Relaxed structures from a DFT study of the reaction Si2H6(g) + H* → Si2H5* + H2(g) (exchange with a surface group; the molecule's Si atom gives one of its own H atoms to the leaving group, and takes the surface's) at a surface Si atom at a step's edge on H-covered Si(001)-2×1 with unrebonded SB steps

They can include metastable forms and reference structures, such as a clean host or a free molecule. Learned potentials proposed many of the starting structures, and made any amorphous part.

A slab (H106Si206), relaxed in r2SCAN+rVV10 with the first 128 atoms held:
312
Lattice="15.3748 0 0 0 30.7495 0 0 0 27.5" pbc="T T F"
H 1.922 0.789 6
H 5.766 0.789 6
H 9.609 0.789 6
H 13.453 0.789 6
H 1.922 3.055 6
H 5.766 3.055 6
H 9.609 3.055 6
H 13.453 3.055 6
H 1.922 4.633 6
H 5.766 4.633 6
H 9.609 4.633 6
H 13.453 4.633 6
H 1.922 6.899 6
H 5.766 6.899 6
H 9.609 6.899 6
H 13.453 6.899 6
H 1.922 8.476 6
H 5.766 8.476 6
H 9.609 8.476 6
H 13.453 8.476 6
H 1.922 10.742 6
H 5.766 10.742 6
H 9.609 10.742 6
H 13.453 10.742 6
H 1.922 12.32 6
H 5.766 12.32 6
H 9.609 12.32 6
H 13.453 12.32 6
H 1.922 14.586 6
H 5.766 14.586 6
H 9.609 14.586 6
H 13.453 14.586 6
H 1.922 16.164 6
H 5.766 16.164 6
H 9.609 16.164 6
H 13.453 16.164 6
H 1.922 18.43 6
H 5.766 18.43 6
H 9.609 18.43 6
H 13.453 18.43 6
H 1.922 20.007 6
H 5.766 20.007 6
H 9.609 20.007 6
H 13.453 20.007 6
H 1.922 22.273 6
H 5.766 22.273 6
H 9.609 22.273 6
H 13.453 22.273 6
H 1.922 23.851 6
H 5.766 23.851 6
H 9.609 23.851 6
H 13.453 23.851 6
H 1.922 26.117 6
H 5.766 26.117 6
H 9.609 26.117 6
H 13.453 26.117 6
H 1.922 27.695 6
H 5.766 27.695 6
H 9.609 27.695 6
H 13.453 27.695 6
H 1.922 29.961 6
H 5.766 29.961 6
H 9.609 29.961 6
H 13.453 29.961 6
Si 1.922 1.922 6.968
Si 5.766 1.922 6.968
Si 9.609 1.922 6.968
Si 13.453 1.922 6.968
Si 1.922 5.766 6.968
Si 5.766 5.766 6.968
Si 9.609 5.766 6.968
Si 13.453 5.766 6.968
Si 1.922 9.609 6.968
Si 5.766 9.609 6.968
Si 9.609 9.609 6.968
Si 13.453 9.609 6.968
Si 1.922 13.453 6.968
Si 5.766 13.453 6.968
Si 9.609 13.453 6.968
Si 13.453 13.453 6.968
Si 1.922 17.297 6.968
Si 5.766 17.297 6.968
Si 9.609 17.297 6.968
Si 13.453 17.297 6.968
Si 1.922 21.14 6.968
Si 5.766 21.14 6.968
Si 9.609 21.14 6.968
Si 13.453 21.14 6.968
Si 1.922 24.984 6.968
Si 5.766 24.984 6.968
Si 9.609 24.984 6.968
Si 13.453 24.984 6.968
Si 1.922 28.828 6.968
Si 5.766 28.828 6.968
Si 9.609 28.828 6.968
Si 13.453 28.828 6.968
Si 0 1.922 8.327
Si 3.844 1.922 8.327
Si 7.687 1.922 8.327
Si 11.531 1.922 8.327
Si 0 5.766 8.327
Si 3.844 5.766 8.327
Si 7.687 5.766 8.327
Si 11.531 5.766 8.327
Si 0 9.609 8.327
Si 3.844 9.609 8.327
Si 7.687 9.609 8.327
Si 11.531 9.609 8.327
Si 0 13.453 8.327
Si 3.844 13.453 8.327
Si 7.687 13.453 8.327
Si 11.531 13.453 8.327
Si 0 17.297 8.327
Si 3.844 17.297 8.327
Si 7.687 17.297 8.327
Si 11.531 17.297 8.327
Si 0 21.14 8.327
Si 3.844 21.14 8.327
Si 7.687 21.14 8.327
Si 11.531 21.14 8.327
Si 0 24.984 8.327
Si 3.844 24.984 8.327
Si 7.687 24.984 8.327
Si 11.531 24.984 8.327
Si 0 28.828 8.327
Si 3.844 28.828 8.327
Si 7.687 28.828 8.327
Si 11.531 28.828 8.327
Si 0 0.002 9.624
Si 3.844 0.002 9.624
Si 7.687 0.002 9.624
Si 11.531 0.002 9.624
Si 0 7.686 9.625
Si 3.845 7.686 9.625
Si 7.687 7.686 9.625
Si 11.532 7.686 9.624
Si 0.001 3.844 9.746
Si 3.843 3.844 9.746
Si 7.688 3.844 9.746
Si 11.53 3.844 9.746
Si 3.86 11.513 9.714
Si 7.67 11.513 9.714
Si 11.549 11.513 9.713
Si 15.358 11.513 9.714
Si 3.862 15.372 9.685
Si 7.666 15.372 9.686
Si 11.553 15.373 9.684
Si 15.354 15.372 9.685
Si 3.878 19.218 9.682
Si 7.653 19.218 9.683
Si 11.565 19.218 9.682
Si 15.34 19.218 9.682
Si 3.864 23.065 9.687
Si 7.667 23.065 9.687
Si 11.551 23.065 9.687
Si 15.355 23.065 9.687
Si 3.861 26.923 9.715
Si 7.67 26.923 9.715
Si 11.548 26.923 9.715
Si 15.358 26.923 9.715
Si 1.922 0.021 10.932
Si 5.766 0.007 10.933
Si 9.609 0.021 10.932
Si 13.453 0.006 10.932
Si 1.923 7.667 10.932
Si 5.766 7.684 10.936
Si 9.61 7.667 10.932
Si 13.453 7.681 10.933
Si 9.61 11.443 11.049
Si 1.92 15.33 10.992
Si 9.611 15.331 10.989
Si 1.922 19.218 10.954
Si 9.609 19.217 10.955
Si 1.922 23.109 10.995
Si 9.609 23.108 10.995
Si 1.922 11.444 11.052
Si 5.765 11.517 11.14
Si 13.453 11.518 11.139
Si 5.762 15.386 11.099
Si 13.453 15.386 11.099
Si 5.765 19.217 11.126
Si 13.452 19.218 11.125
Si 5.765 23.05 11.1
Si 13.453 23.051 11.1
Si 5.766 26.919 11.141
Si 13.453 26.919 11.14
Si 1.922 26.994 11.052
Si 9.609 26.993 11.053
Si 1.922 3.844 11.154
Si 5.766 3.845 11.152
Si 9.609 3.844 11.154
Si 13.453 3.844 11.151
Si 1.92 13.386 12.331
Si 9.615 13.387 12.323
Si 1.921 17.286 12.268
Si 9.609 17.285 12.27
Si 1.921 21.15 12.268
Si 9.609 21.149 12.268
Si 1.922 25.054 12.334
Si 9.609 25.054 12.335
Si 1.922 1.832 12.416
Si 5.765 1.826 12.411
Si 9.609 1.831 12.416
Si 13.453 1.826 12.411
Si 1.922 5.857 12.417
Si 5.766 5.863 12.413
Si 9.61 5.857 12.417
Si 13.453 5.863 12.412
Si 1.922 9.489 12.399
Si 5.766 9.505 12.414
Si 9.611 9.489 12.397
Si 13.454 9.503 12.408
Si 1.922 28.95 12.399
Si 5.766 28.935 12.407
Si 9.609 28.949 12.399
Si 13.453 28.935 12.408
Si 5.759 13.481 12.493
Si 13.453 13.48 12.494
Si 5.764 17.292 12.523
Si 13.452 17.294 12.522
Si 5.765 21.141 12.522
Si 13.452 21.141 12.522
Si 5.765 24.955 12.496
Si 13.453 24.955 12.496
Si -0.001 1.211 13.629
Si 3.844 1.21 13.628
Si 7.686 1.21 13.629
Si 11.532 1.21 13.629
Si 0 6.478 13.629
Si 3.845 6.478 13.63
Si 7.688 6.478 13.63
Si 11.532 6.478 13.629
Si 0.001 8.89 13.624
Si 3.842 8.89 13.627
Si 7.693 8.891 13.625
Si 11.531 8.89 13.624
Si 0 29.548 13.624
Si 3.843 29.548 13.624
Si 7.688 29.548 13.624
Si 11.531 29.548 13.624
Si 7.76 13.48 13.747
Si 0.07 13.48 13.766
Si 3.767 13.477 13.769
Si 11.46 13.475 13.766
Si 0.11 17.297 13.761
Si 3.731 17.293 13.763
Si 7.797 17.29 13.763
Si 11.42 17.292 13.764
Si 0.11 21.138 13.761
Si 3.732 21.137 13.761
Si 7.798 21.135 13.762
Si 11.42 21.136 13.761
Si 0.071 24.956 13.769
Si 3.773 24.956 13.769
Si 7.758 24.954 13.769
Si 11.46 24.955 13.769
H 7.786 12.238 14.583
H 0.089 12.261 14.636
H 3.734 12.252 14.628
H 11.443 12.253 14.63
H 0.087 26.173 14.64
H 3.756 26.172 14.641
H 7.775 26.17 14.643
H 11.443 26.171 14.642
H 3.847 1.738 15.025
H 7.684 1.738 15.025
H 11.534 1.738 15.026
H 15.372 1.739 15.026
H 3.846 5.95 15.027
H 7.686 5.951 15.027
H 11.535 5.95 15.026
H 15.372 5.95 15.026
H 0.009 9.419 15.02
H 3.83 9.42 15.023
H 7.712 9.42 15.022
H 11.519 9.421 15.02
Si 0.713 15.386 14.996
Si 3.123 15.384 15
Si 8.407 15.375 14.995
Si 10.816 15.379 14.998
Si 0.717 19.217 14.979
Si 3.125 19.216 14.979
Si 8.405 19.212 14.979
Si 10.813 19.214 14.979
Si 0.716 23.048 14.996
Si 3.127 23.048 14.996
Si 8.403 23.046 14.996
Si 10.815 23.047 14.996
H 0.008 29.019 15.019
H 3.835 29.019 15.019
H 7.695 29.018 15.019
H 11.523 29.018 15.019
H 5.964 11.082 16.206
H 5.786 13.486 16.305
H 0.174 15.405 16.388
H 3.656 15.406 16.394
H 7.872 15.391 16.389
H 11.348 15.396 16.393
H 0.18 19.217 16.372
H 3.661 19.217 16.372
H 7.869 19.214 16.373
H 11.348 19.216 16.373
H 0.18 23.031 16.389
H 3.663 23.03 16.389
H 7.867 23.029 16.389
H 11.35 23.029 16.389
H 9.323 12.706 16.711
Si 6.165 12.271 17.074
Si 8.378 12.419 17.822
H 5.254 12.162 18.244
H 8.778 11.137 18.458
H 8.498 13.504 18.829

A slab (H106Si206), relaxed in r2SCAN+rVV10 with the first 128 atoms held:
312
Lattice="15.3748 0 0 0 30.7495 0 0 0 27.5" pbc="T T F"
H 1.922 0.789 6
H 5.766 0.789 6
H 9.609 0.789 6
H 13.453 0.789 6
H 1.922 3.055 6
H 5.766 3.055 6
H 9.609 3.055 6
H 13.453 3.055 6
H 1.922 4.633 6
H 5.766 4.633 6
H 9.609 4.633 6
H 13.453 4.633 6
H 1.922 6.899 6
H 5.766 6.899 6
H 9.609 6.899 6
H 13.453 6.899 6
H 1.922 8.476 6
H 5.766 8.476 6
H 9.609 8.476 6
H 13.453 8.476 6
H 1.922 10.742 6
H 5.766 10.742 6
H 9.609 10.742 6
H 13.453 10.742 6
H 1.922 12.32 6
H 5.766 12.32 6
H 9.609 12.32 6
H 13.453 12.32 6
H 1.922 14.586 6
H 5.766 14.586 6
H 9.609 14.586 6
H 13.453 14.586 6
H 1.922 16.164 6
H 5.766 16.164 6
H 9.609 16.164 6
H 13.453 16.164 6
H 1.922 18.43 6
H 5.766 18.43 6
H 9.609 18.43 6
H 13.453 18.43 6
H 1.922 20.007 6
H 5.766 20.007 6
H 9.609 20.007 6
H 13.453 20.007 6
H 1.922 22.273 6
H 5.766 22.273 6
H 9.609 22.273 6
H 13.453 22.273 6
H 1.922 23.851 6
H 5.766 23.851 6
H 9.609 23.851 6
H 13.453 23.851 6
H 1.922 26.117 6
H 5.766 26.117 6
H 9.609 26.117 6
H 13.453 26.117 6
H 1.922 27.695 6
H 5.766 27.695 6
H 9.609 27.695 6
H 13.453 27.695 6
H 1.922 29.961 6
H 5.766 29.961 6
H 9.609 29.961 6
H 13.453 29.961 6
Si 1.922 1.922 6.968
Si 5.766 1.922 6.968
Si 9.609 1.922 6.968
Si 13.453 1.922 6.968
Si 1.922 5.766 6.968
Si 5.766 5.766 6.968
Si 9.609 5.766 6.968
Si 13.453 5.766 6.968
Si 1.922 9.609 6.968
Si 5.766 9.609 6.968
Si 9.609 9.609 6.968
Si 13.453 9.609 6.968
Si 1.922 13.453 6.968
Si 5.766 13.453 6.968
Si 9.609 13.453 6.968
Si 13.453 13.453 6.968
Si 1.922 17.297 6.968
Si 5.766 17.297 6.968
Si 9.609 17.297 6.968
Si 13.453 17.297 6.968
Si 1.922 21.14 6.968
Si 5.766 21.14 6.968
Si 9.609 21.14 6.968
Si 13.453 21.14 6.968
Si 1.922 24.984 6.968
Si 5.766 24.984 6.968
Si 9.609 24.984 6.968
Si 13.453 24.984 6.968
Si 1.922 28.828 6.968
Si 5.766 28.828 6.968
Si 9.609 28.828 6.968
Si 13.453 28.828 6.968
Si 0 1.922 8.327
Si 3.844 1.922 8.327
Si 7.687 1.922 8.327
Si 11.531 1.922 8.327
Si 0 5.766 8.327
Si 3.844 5.766 8.327
Si 7.687 5.766 8.327
Si 11.531 5.766 8.327
Si 0 9.609 8.327
Si 3.844 9.609 8.327
Si 7.687 9.609 8.327
Si 11.531 9.609 8.327
Si 0 13.453 8.327
Si 3.844 13.453 8.327
Si 7.687 13.453 8.327
Si 11.531 13.453 8.327
Si 0 17.297 8.327
Si 3.844 17.297 8.327
Si 7.687 17.297 8.327
Si 11.531 17.297 8.327
Si 0 21.14 8.327
Si 3.844 21.14 8.327
Si 7.687 21.14 8.327
Si 11.531 21.14 8.327
Si 0 24.984 8.327
Si 3.844 24.984 8.327
Si 7.687 24.984 8.327
Si 11.531 24.984 8.327
Si 0 28.828 8.327
Si 3.844 28.828 8.327
Si 7.687 28.828 8.327
Si 11.531 28.828 8.327
Si 0 0.002 9.624
Si 3.844 0.002 9.624
Si 7.688 0.002 9.624
Si 11.531 0.002 9.624
Si -0.001 7.685 9.623
Si 3.846 7.686 9.626
Si 7.686 7.686 9.625
Si 11.533 7.685 9.623
Si 0.001 3.844 9.745
Si 3.844 3.844 9.746
Si 7.687 3.844 9.746
Si 11.53 3.844 9.745
Si 3.861 11.513 9.715
Si 7.67 11.513 9.714
Si 11.549 11.514 9.713
Si 15.357 11.514 9.713
Si 3.865 15.371 9.687
Si 7.666 15.371 9.687
Si 11.552 15.372 9.685
Si 15.353 15.372 9.685
Si 3.878 19.218 9.682
Si 7.653 19.218 9.682
Si 11.565 19.218 9.682
Si 15.341 19.218 9.682
Si 3.864 23.065 9.687
Si 7.667 23.065 9.686
Si 11.551 23.065 9.687
Si 15.355 23.065 9.687
Si 3.861 26.923 9.714
Si 7.67 26.923 9.714
Si 11.548 26.923 9.714
Si 15.358 26.923 9.714
Si 1.922 0.021 10.932
Si 5.766 0.007 10.932
Si 9.609 0.021 10.932
Si 13.453 0.006 10.932
Si 1.921 7.665 10.929
Si 5.766 7.682 10.94
Si 9.611 7.665 10.928
Si 13.453 7.681 10.933
Si 1.921 11.446 11.049
Si 9.61 11.446 11.049
Si 1.921 15.331 10.99
Si 9.61 15.33 10.991
Si 1.922 19.218 10.953
Si 9.609 19.218 10.954
Si 1.922 23.109 10.995
Si 9.609 23.109 10.995
Si 5.766 11.517 11.143
Si 13.453 11.518 11.14
Si 5.765 15.382 11.103
Si 13.453 15.386 11.1
Si 5.765 19.217 11.125
Si 13.453 19.218 11.125
Si 5.765 23.051 11.1
Si 13.453 23.051 11.1
Si 5.766 26.919 11.14
Si 13.453 26.919 11.141
Si 1.922 26.994 11.052
Si 9.609 26.994 11.052
Si 1.922 3.844 11.153
Si 5.766 3.846 11.154
Si 9.609 3.843 11.153
Si 13.453 3.844 11.151
Si 1.919 13.387 12.328
Si 9.611 13.386 12.329
Si 1.922 17.287 12.268
Si 9.609 17.286 12.268
Si 1.922 21.15 12.268
Si 9.609 21.15 12.268
Si 1.922 25.054 12.334
Si 9.609 25.055 12.334
Si 1.922 1.831 12.417
Si 5.766 1.826 12.412
Si 9.609 1.831 12.417
Si 13.453 1.826 12.411
Si 1.922 5.857 12.415
Si 5.765 5.863 12.42
Si 9.61 5.857 12.413
Si 13.453 5.862 12.411
Si 1.919 9.488 12.392
Si 5.766 9.505 12.418
Si 9.613 9.488 12.39
Si 13.453 9.503 12.407
Si 1.922 28.949 12.399
Si 5.765 28.935 12.407
Si 9.609 28.95 12.399
Si 13.453 28.935 12.408
Si 5.765 13.476 12.502
Si 13.452 13.481 12.495
Si 5.765 17.293 12.523
Si 13.453 17.294 12.522
Si 5.765 21.141 12.522
Si 13.453 21.142 12.522
Si 5.765 24.955 12.496
Si 13.453 24.955 12.496
Si -0.001 1.21 13.628
Si 3.845 1.21 13.629
Si 7.687 1.21 13.629
Si 11.532 1.21 13.629
Si 0 6.478 13.628
Si 3.84 6.478 13.634
Si 7.692 6.477 13.632
Si 11.531 6.478 13.628
Si 0.001 8.889 13.622
Si 3.835 8.89 13.621
Si 7.698 8.889 13.619
Si 11.53 8.89 13.622
Si 0 29.548 13.624
Si 3.843 29.548 13.624
Si 7.687 29.548 13.624
Si 11.53 29.548 13.624
Si 0.071 13.48 13.767
Si 3.765 13.478 13.765
Si 7.764 13.477 13.766
Si 11.459 13.479 13.767
Si 0.11 17.297 13.761
Si 3.733 17.295 13.762
Si 7.798 17.294 13.763
Si 11.42 17.296 13.762
Si 0.111 21.138 13.761
Si 3.733 21.138 13.761
Si 7.798 21.137 13.761
Si 11.42 21.138 13.761
Si 0.071 24.956 13.769
Si 3.773 24.956 13.769
Si 7.758 24.956 13.768
Si 11.46 24.956 13.769
H 0.091 12.261 14.635
H 3.723 12.255 14.627
H 7.805 12.254 14.627
H 11.44 12.261 14.636
H 0.087 26.173 14.64
H 3.756 26.172 14.641
H 7.774 26.172 14.641
H 11.443 26.173 14.64
H 3.847 1.738 15.026
H 7.685 1.738 15.026
H 11.535 1.739 15.025
H 15.371 1.739 15.025
H -0.001 5.95 15.024
H 3.832 5.948 15.03
H 7.7 5.947 15.028
H 11.532 5.95 15.024
H 0.012 9.42 15.017
H 3.802 9.433 15.011
H 7.738 9.428 15.01
H 11.518 9.421 15.017
Si 0.715 15.386 14.996
Si 3.126 15.384 14.997
Si 8.404 15.383 14.998
Si 10.815 15.386 14.997
Si 0.718 19.217 14.979
Si 3.125 19.217 14.979
Si 8.405 19.216 14.979
Si 10.813 19.217 14.979
Si 0.716 23.049 14.996
Si 3.127 23.048 14.996
Si 8.403 23.048 14.996
Si 10.814 23.048 14.996
H 0.008 29.018 15.019
H 3.835 29.018 15.019
H 7.695 29.018 15.019
H 11.522 29.018 15.019
H 5.627 11.321 15.92
H 5.859 7.719 16.187
H 0.178 15.404 16.389
H 3.663 15.401 16.39
H 7.867 15.399 16.39
H 11.353 15.403 16.389
H 0.181 19.218 16.373
H 3.661 19.217 16.373
H 7.869 19.218 16.373
H 11.349 19.218 16.372
H 0.18 23.03 16.389
H 3.663 23.03 16.389
H 7.867 23.03 16.389
H 11.35 23.03 16.389
Si 6.122 10.74 17.193
H 7.601 10.873 17.23
Si 5.486 8.498 17.397
H 4.017 8.388 17.588
H 5.551 11.522 18.321
H 6.163 7.891 18.572

A slab (H106Si206), relaxed in r2SCAN+rVV10 with the first 128 atoms held:
312
Lattice="15.3748 0 0 0 30.7495 0 0 0 27.5" pbc="T T F"
H 1.922 0.789 6
H 5.766 0.789 6
H 9.609 0.789 6
H 13.453 0.789 6
H 1.922 3.055 6
H 5.766 3.055 6
H 9.609 3.055 6
H 13.453 3.055 6
H 1.922 4.633 6
H 5.766 4.633 6
H 9.609 4.633 6
H 13.453 4.633 6
H 1.922 6.899 6
H 5.766 6.899 6
H 9.609 6.899 6
H 13.453 6.899 6
H 1.922 8.476 6
H 5.766 8.476 6
H 9.609 8.476 6
H 13.453 8.476 6
H 1.922 10.742 6
H 5.766 10.742 6
H 9.609 10.742 6
H 13.453 10.742 6
H 1.922 12.32 6
H 5.766 12.32 6
H 9.609 12.32 6
H 13.453 12.32 6
H 1.922 14.586 6
H 5.766 14.586 6
H 9.609 14.586 6
H 13.453 14.586 6
H 1.922 16.164 6
H 5.766 16.164 6
H 9.609 16.164 6
H 13.453 16.164 6
H 1.922 18.43 6
H 5.766 18.43 6
H 9.609 18.43 6
H 13.453 18.43 6
H 1.922 20.007 6
H 5.766 20.007 6
H 9.609 20.007 6
H 13.453 20.007 6
H 1.922 22.273 6
H 5.766 22.273 6
H 9.609 22.273 6
H 13.453 22.273 6
H 1.922 23.851 6
H 5.766 23.851 6
H 9.609 23.851 6
H 13.453 23.851 6
H 1.922 26.117 6
H 5.766 26.117 6
H 9.609 26.117 6
H 13.453 26.117 6
H 1.922 27.695 6
H 5.766 27.695 6
H 9.609 27.695 6
H 13.453 27.695 6
H 1.922 29.961 6
H 5.766 29.961 6
H 9.609 29.961 6
H 13.453 29.961 6
Si 1.922 1.922 6.968
Si 5.766 1.922 6.968
Si 9.609 1.922 6.968
Si 13.453 1.922 6.968
Si 1.922 5.766 6.968
Si 5.766 5.766 6.968
Si 9.609 5.766 6.968
Si 13.453 5.766 6.968
Si 1.922 9.609 6.968
Si 5.766 9.609 6.968
Si 9.609 9.609 6.968
Si 13.453 9.609 6.968
Si 1.922 13.453 6.968
Si 5.766 13.453 6.968
Si 9.609 13.453 6.968
Si 13.453 13.453 6.968
Si 1.922 17.297 6.968
Si 5.766 17.297 6.968
Si 9.609 17.297 6.968
Si 13.453 17.297 6.968
Si 1.922 21.14 6.968
Si 5.766 21.14 6.968
Si 9.609 21.14 6.968
Si 13.453 21.14 6.968
Si 1.922 24.984 6.968
Si 5.766 24.984 6.968
Si 9.609 24.984 6.968
Si 13.453 24.984 6.968
Si 1.922 28.828 6.968
Si 5.766 28.828 6.968
Si 9.609 28.828 6.968
Si 13.453 28.828 6.968
Si 0 1.922 8.327
Si 3.844 1.922 8.327
Si 7.687 1.922 8.327
Si 11.531 1.922 8.327
Si 0 5.766 8.327
Si 3.844 5.766 8.327
Si 7.687 5.766 8.327
Si 11.531 5.766 8.327
Si 0 9.609 8.327
Si 3.844 9.609 8.327
Si 7.687 9.609 8.327
Si 11.531 9.609 8.327
Si 0 13.453 8.327
Si 3.844 13.453 8.327
Si 7.687 13.453 8.327
Si 11.531 13.453 8.327
Si 0 17.297 8.327
Si 3.844 17.297 8.327
Si 7.687 17.297 8.327
Si 11.531 17.297 8.327
Si 0 21.14 8.327
Si 3.844 21.14 8.327
Si 7.687 21.14 8.327
Si 11.531 21.14 8.327
Si 0 24.984 8.327
Si 3.844 24.984 8.327
Si 7.687 24.984 8.327
Si 11.531 24.984 8.327
Si 0 28.828 8.327
Si 3.844 28.828 8.327
Si 7.687 28.828 8.327
Si 11.531 28.828 8.327
Si 0 0.002 9.624
Si 3.844 0.002 9.624
Si 7.688 0.002 9.624
Si 11.531 0.002 9.624
Si 0 7.686 9.625
Si 3.844 7.686 9.625
Si 7.687 7.686 9.624
Si 11.531 7.686 9.625
Si 0.001 3.844 9.745
Si 3.843 3.844 9.746
Si 7.688 3.844 9.745
Si 11.53 3.844 9.746
Si 3.861 11.514 9.715
Si 7.67 11.514 9.715
Si 11.548 11.513 9.714
Si 15.358 11.513 9.714
Si 3.865 15.371 9.687
Si 7.666 15.371 9.687
Si 11.552 15.372 9.685
Si 15.354 15.372 9.685
Si 3.878 19.218 9.682
Si 7.653 19.218 9.682
Si 11.565 19.219 9.681
Si 15.341 19.219 9.682
Si 3.864 23.065 9.687
Si 7.668 23.065 9.687
Si 11.551 23.065 9.687
Si 15.355 23.065 9.687
Si 3.861 26.923 9.715
Si 7.671 26.923 9.714
Si 11.548 26.923 9.715
Si 15.358 26.923 9.715
Si 1.922 0.021 10.932
Si 5.766 0.006 10.932
Si 9.609 0.021 10.932
Si 13.453 0.007 10.933
Si 1.922 7.667 10.932
Si 5.766 7.681 10.933
Si 9.609 7.668 10.932
Si 13.453 7.681 10.933
Si 1.921 15.329 10.992
Si 9.61 15.33 10.991
Si 1.922 19.219 10.953
Si 9.609 19.219 10.953
Si 1.922 23.109 10.995
Si 9.609 23.109 10.995
Si 1.922 11.444 11.052
Si 9.609 11.444 11.052
Si 5.766 11.519 11.142
Si 13.453 11.517 11.138
Si 5.765 15.382 11.104
Si 13.453 15.386 11.098
Si 5.766 19.216 11.126
Si 13.453 19.22 11.123
Si 5.766 23.05 11.1
Si 13.453 23.051 11.1
Si 5.766 26.919 11.14
Si 13.453 26.919 11.14
Si 1.922 26.994 11.052
Si 9.609 26.994 11.052
Si 1.922 3.844 11.153
Si 5.766 3.844 11.152
Si 9.609 3.844 11.153
Si 13.453 3.844 11.151
Si 1.92 13.385 12.33
Si 9.611 13.386 12.329
Si 1.922 17.287 12.267
Si 9.61 17.287 12.267
Si 1.922 21.15 12.268
Si 9.609 21.15 12.268
Si 1.922 25.054 12.335
Si 9.609 25.055 12.335
Si 1.922 1.831 12.416
Si 5.766 1.825 12.411
Si 9.609 1.832 12.416
Si 13.453 1.826 12.411
Si 1.922 5.857 12.417
Si 5.766 5.862 12.412
Si 9.609 5.857 12.416
Si 13.453 5.862 12.411
Si 1.922 9.488 12.4
Si 5.766 9.502 12.408
Si 9.609 9.489 12.4
Si 13.453 9.502 12.407
Si 1.922 28.949 12.399
Si 5.766 28.935 12.408
Si 9.609 28.95 12.399
Si 13.453 28.935 12.408
Si 5.766 13.478 12.505
Si 13.453 13.479 12.492
Si 5.766 17.292 12.524
Si 13.453 17.297 12.518
Si 5.766 21.141 12.523
Si 13.453 21.142 12.522
Si 5.766 24.955 12.496
Si 13.453 24.956 12.496
Si -0.001 1.21 13.628
Si 3.845 1.21 13.628
Si 7.687 1.21 13.629
Si 11.532 1.21 13.629
Si -0.001 6.478 13.628
Si 3.845 6.478 13.629
Si 7.687 6.478 13.629
Si 11.532 6.478 13.629
Si 0.001 8.889 13.623
Si 3.843 8.89 13.625
Si 7.688 8.89 13.625
Si 11.53 8.89 13.624
Si 0.001 29.548 13.624
Si 3.844 29.548 13.624
Si 7.688 29.548 13.624
Si 11.531 29.549 13.624
Si 0.069 13.478 13.763
Si 3.766 13.475 13.77
Si 7.766 13.476 13.77
Si 11.461 13.479 13.763
Si 0.109 17.299 13.758
Si 3.732 17.296 13.762
Si 7.8 17.295 13.762
Si 11.423 17.299 13.758
Si 0.111 21.139 13.761
Si 3.733 21.137 13.762
Si 7.798 21.137 13.762
Si 11.421 21.139 13.761
Si 0.071 24.956 13.769
Si 3.773 24.956 13.769
Si 7.758 24.956 13.769
Si 11.461 24.956 13.769
H 0.088 12.262 14.636
H 3.73 12.253 14.634
H 7.803 12.251 14.628
H 11.442 12.262 14.635
H 0.088 26.174 14.64
H 3.757 26.172 14.642
H 7.775 26.172 14.641
H 11.444 26.173 14.64
H 3.847 1.738 15.025
H 7.685 1.738 15.025
H 11.535 1.739 15.025
H 15.372 1.738 15.025
H 3.846 5.949 15.026
H 7.685 5.95 15.026
H 11.534 5.949 15.025
H 15.372 5.95 15.025
H 0.008 9.419 15.019
H 3.837 9.421 15.02
H 7.694 9.422 15.02
H 11.523 9.419 15.019
Si 0.706 15.387 14.991
Si 3.114 15.385 14.991
Si 8.417 15.385 14.993
Si 10.825 15.387 14.992
Si 0.718 19.218 14.979
Si 3.125 19.216 14.981
Si 8.406 19.216 14.98
Si 10.814 19.217 14.979
Si 0.717 23.049 14.996
Si 3.128 23.048 14.997
Si 8.404 23.048 14.996
Si 10.815 23.049 14.996
H 0.009 29.018 15.019
H 3.836 29.018 15.019
H 7.696 29.019 15.019
H 11.523 29.018 15.019
H 5.727 13.569 16.032
H 0.172 15.405 16.385
H 3.635 15.409 16.39
H 7.893 15.417 16.391
H 11.36 15.405 16.385
H 0.18 19.217 16.372
H 3.661 19.217 16.374
H 7.87 19.216 16.374
H 11.351 19.216 16.372
H 0.18 23.03 16.389
H 3.663 23.03 16.39
H 7.868 23.03 16.389
H 11.351 23.03 16.389
Si 5.963 13.251 17.465
H 7.385 12.849 17.616
H 5.099 12.1 17.833
H 5.871 16.369 18.123
Si 5.47 15.11 18.801
H 4.015 15.169 19.088
H 6.2 15.013 20.092
